Relaxed structures: P-31m Ta2N(0001) on Fm-3m Rh(111)

1 cell of Ta2N(0001) on 4 of Rh(111), with [2-1-10] along [10-1]; the film is strained by +1.7% and +1.7% in the plane and −1.7% along its normal. The learned potential PET-MAD placed the film on the substrate, for up to three pairs of terminations. DFT then relaxed up to 6 Å on each side of the interface, with the rest of the substrate held and the rest of the film rigid, and the same atoms of each slab alone.

The interface (9 N, 24 Rh and 18 Ta atoms), relaxed in r2SCAN+rVV10:
51
Lattice="5.3662 0 0 -2.6831 4.6473 0 0 0 40.32" pbc="T T F"
Rh 1.344 0.774 7.152
Rh 4.027 0.774 7.152
Rh 0.002 3.098 7.152
Rh 2.685 3.098 7.152
Rh 0.001 1.547 9.291
Rh 2.684 1.547 9.291
Rh -1.341 3.871 9.291
Rh 1.342 3.871 9.291
Rh 0.006 0.005 11.454
Rh 2.689 0.005 11.454
Rh -1.336 2.328 11.454
Rh 1.347 2.328 11.454
Rh 1.353 0.774 13.645
Rh 4.038 0.782 13.645
Rh 0.009 3.102 13.644
Rh 2.688 3.102 13.646
Rh 0.047 1.547 15.812
Rh 2.699 1.553 15.835
Rh -1.343 3.848 15.814
Rh 1.336 3.901 15.81
Rh 0 0.002 18.138
Rh 2.582 0.027 18.05
Rh -1.286 2.239 18.057
Rh 1.407 2.414 18.052
Ta 0.851 1.498 20.233
Ta 3.54 3.154 20.231
Ta 0.949 4.641 20.237
N 2.677 1.549 21.423
Ta 1.786 0.001 22.626
Ta -0.896 1.552 22.621
Ta 1.784 3.099 22.623
N 5.362 0.002 23.858
N -0.004 3.098 23.851
Ta 3.573 0.004 25.084
Ta 0.892 1.549 25.086
Ta 3.571 3.094 25.087
N 2.68 1.548 26.284
Ta -0.892 1.548 27.477
Ta 1.785 3.105 27.475
Ta -0.902 4.641 27.477
N 5.364 0.001 28.705
N -0.001 3.098 28.703
Ta 0.892 1.546 29.921
Ta -1.787 3.1 29.919
Ta 0.894 4.643 29.92
N 2.683 1.552 31.099
Ta -0.85 1.545 32.294
Ta 1.762 3.144 32.294
Ta -0.917 4.607 32.293
N -0.003 3.094 33.191
N -2.679 4.643 33.193

The strained slab of P-31m Ta2N(0001) alone (9 N and 18 Ta atoms), relaxed in r2SCAN+rVV10:
27
Lattice="5.3662 0 0 -2.6831 4.6473 0 0 0 25.92" pbc="T T F"
Ta 0.813 1.546 6.499
Ta -1.747 3.147 6.471
Ta 0.957 4.564 6.5
N 2.7 1.552 7.598
Ta 1.814 0.018 8.82
Ta -0.888 1.556 8.823
Ta 1.814 3.094 8.823
N 0.021 0.003 10.042
N 0.015 3.105 10.043
Ta 3.592 0.013 11.272
Ta 0.921 1.554 11.272
Ta -1.77 3.103 11.283
N 2.701 1.554 12.477
Ta 1.802 0 13.67
Ta -0.871 1.554 13.67
Ta 1.806 3.111 13.668
N 0.019 0.007 14.898
N 0.02 3.104 14.896
Ta 3.598 0.002 16.113
Ta 0.913 1.552 16.114
Ta -1.766 3.106 16.112
N 2.704 1.558 17.292
Ta -0.829 1.551 18.486
Ta 1.783 3.15 18.487
Ta -0.896 4.613 18.486
N 0.025 0.002 19.386
N 0.018 3.1 19.384
